Relaxed structures from a DFT study of Ta at the (20-21)[1-210] symmetric tilt grain boundary in hcp Ru

They can include metastable forms and reference structures, such as a clean host or a free molecule. Learned potentials proposed many of the starting structures, and made any amorphous part.

A bicrystal and its third vector (Ru131Ta), relaxed in r2SCAN:
132
Lattice="8.1123 0 -0.0001 -4.0562 8.8405 -0.0006 -0.0003 -0.0018 25.1023" pbc="T T T"
Ru 1.351 1.644 0
Ru 4.055 1.644 0
Ru 6.759 1.645 0
Ru -1.354 8.217 0
Ru 1.351 8.217 0
Ru 4.055 8.218 0
Ru -1.353 4.109 1.175
Ru 1.351 4.109 1.175
Ru 4.055 4.109 1.175
Ru -2.707 6.349 1.331
Ru -0.001 6.35 1.33
Ru 2.704 6.35 1.33
Ru 1.35 0.001 2.203
Ru 4.055 0 2.203
Ru 6.76 0.001 2.203
Ru -0.001 2.246 2.37
Ru 2.703 2.246 2.369
Ru 5.407 2.246 2.368
Ru -0.001 4.712 3.386
Ru 2.7 4.712 3.386
Ru 5.409 4.712 3.386
Ru -1.353 6.994 3.519
Ru 1.351 6.994 3.519
Ru 4.055 6.993 3.523
Ru -0.001 0.612 4.483
Ru 2.703 0.611 4.482
Ru 5.407 0.611 4.482
Ru 1.35 2.861 4.663
Ru 4.055 2.863 4.665
Ru 6.76 2.861 4.662
Ru -1.355 5.348 5.611
Ru 1.352 5.348 5.611
Ru 4.055 5.35 5.617
Ru -2.706 7.609 5.805
Ru -0.001 7.611 5.811
Ru 2.704 7.609 5.805
Ru 1.349 1.226 6.728
Ru 4.055 1.228 6.73
Ru 6.761 1.226 6.728
Ru -0.001 3.487 6.924
Ru 2.705 3.487 6.917
Ru 5.405 3.487 6.917
Ru -2.705 5.974 7.87
Ru -0.001 5.975 7.877
Ru 2.703 5.974 7.869
Ru -1.354 8.23 8.057
Ru 1.351 8.23 8.057
Ru 4.055 8.225 8.057
Ru -0.001 1.833 9.022
Ru 2.701 1.851 9.016
Ru 5.409 1.851 9.016
Ru -1.355 4.112 9.145
Ru 1.353 4.112 9.145
Ru 4.055 4.125 9.157
Ru -1.366 6.578 10.141
Ru 1.363 6.578 10.141
Ru 4.055 6.586 10.173
Ru -2.7 8.829 10.349
Ru -0.001 8.837 10.331
Ru 2.698 8.829 10.349
Ru 1.35 2.487 11.203
Ru 4.055 2.487 11.207
Ru 6.76 2.487 11.203
Ru -0.001 4.705 11.365
Ru 2.697 4.73 11.372
Ru 5.413 4.73 11.372
Ru -0.002 0.631 12.551
Ru 2.681 0.674 12.551
Ru 5.428 0.674 12.551
Ru -2.696 7.201 12.551
Ta -0.002 7.161 12.551
Ru 2.692 7.201 12.551
Ru -0.002 4.701 13.735
Ru 2.696 4.725 13.727
Ru 5.412 4.725 13.727
Ru 1.35 2.484 13.902
Ru 4.054 2.483 13.898
Ru 6.759 2.484 13.902
Ru -2.701 8.825 14.754
Ru -0.002 8.833 14.772
Ru 2.698 8.825 14.754
Ru 4.054 6.581 14.928
Ru -1.367 6.573 14.961
Ru 1.363 6.573 14.961
Ru 4.054 4.122 15.945
Ru -1.356 4.109 15.957
Ru 1.352 4.109 15.957
Ru -0.002 1.829 16.081
Ru 2.7 1.848 16.088
Ru 5.408 1.848 16.088
Ru -1.354 8.226 17.045
Ru 1.351 8.226 17.045
Ru 4.054 8.221 17.045
Ru -2.706 5.971 17.233
Ru -0.002 5.972 17.226
Ru 2.702 5.971 17.233
Ru -0.002 3.484 18.178
Ru 2.704 3.484 18.185
Ru 5.404 3.483 18.185
Ru 1.348 1.223 18.375
Ru 4.054 1.224 18.373
Ru 6.76 1.223 18.375
Ru -2.707 7.606 19.298
Ru -0.002 7.607 19.292
Ru 2.703 7.606 19.298
Ru -1.356 5.344 19.491
Ru 1.351 5.344 19.491
Ru 4.054 5.347 19.485
Ru 1.35 2.858 20.44
Ru 4.054 2.859 20.437
Ru 6.759 2.858 20.44
Ru -0.002 0.609 20.619
Ru 2.702 0.608 20.621
Ru 5.406 0.608 20.621
Ru -1.354 6.991 21.583
Ru 1.35 6.991 21.583
Ru 4.054 6.99 21.58
Ru -0.002 4.709 21.716
Ru 2.7 4.709 21.716
Ru 5.409 4.709 21.716
Ru -0.002 2.243 22.732
Ru 2.702 2.242 22.734
Ru 5.406 2.242 22.734
Ru 1.349 -0.002 22.899
Ru 6.759 -0.002 22.899
Ru -0.002 8.838 22.899
Ru -2.707 6.346 23.772
Ru -0.002 6.346 23.772
Ru 2.703 6.346 23.772
Ru -1.354 4.106 23.928
Ru 1.35 4.106 23.928
Ru 4.054 4.106 23.927

A bicrystal and its third vector (Ru43Ta), relaxed in r2SCAN:
44
Lattice="2.7041 0 0 -1.352 8.8405 -0.0002 0.0001 -0.0005 25.1579" pbc="T T T"
Ru 1.352 1.645 0
Ru 1.352 8.22 0
Ru 1.352 4.111 1.175
Ru -0.001 6.351 1.33
Ru 1.352 0.003 2.204
Ru 0 2.247 2.368
Ru 0 4.715 3.389
Ru 1.352 6.998 3.519
Ru 0 0.612 4.487
Ru 1.352 2.863 4.66
Ru 1.352 5.354 5.612
Ru 0 7.613 5.804
Ru 1.352 1.233 6.732
Ru 0 3.491 6.913
Ru 0 5.977 7.874
Ru 1.352 8.231 8.066
Ru 0 1.855 9.021
Ru 1.352 4.109 9.142
Ru 1.352 6.561 10.141
Ru 0 8.833 10.342
Ru 1.352 2.487 11.203
Ru 0 4.705 11.401
Ru 0 0.727 12.579
Ta 0.001 7.206 12.579
Ru 0 4.704 13.756
Ru 1.352 2.487 13.956
Ru 0 8.832 14.817
Ru 1.352 6.56 15.016
Ru 1.352 4.108 16.017
Ru 0 1.855 16.138
Ru 1.352 8.231 17.092
Ru 0 5.977 17.284
Ru 0 3.49 18.245
Ru 1.352 1.232 18.427
Ru 0 7.612 19.354
Ru 1.352 5.354 19.546
Ru 1.352 2.862 20.499
Ru 0 0.611 20.671
Ru 1.352 6.997 21.639
Ru 0 4.714 21.77
Ru 0 2.246 22.791
Ru 1.352 0.002 22.954
Ru 0 6.35 23.828
Ru 1.352 4.11 23.984
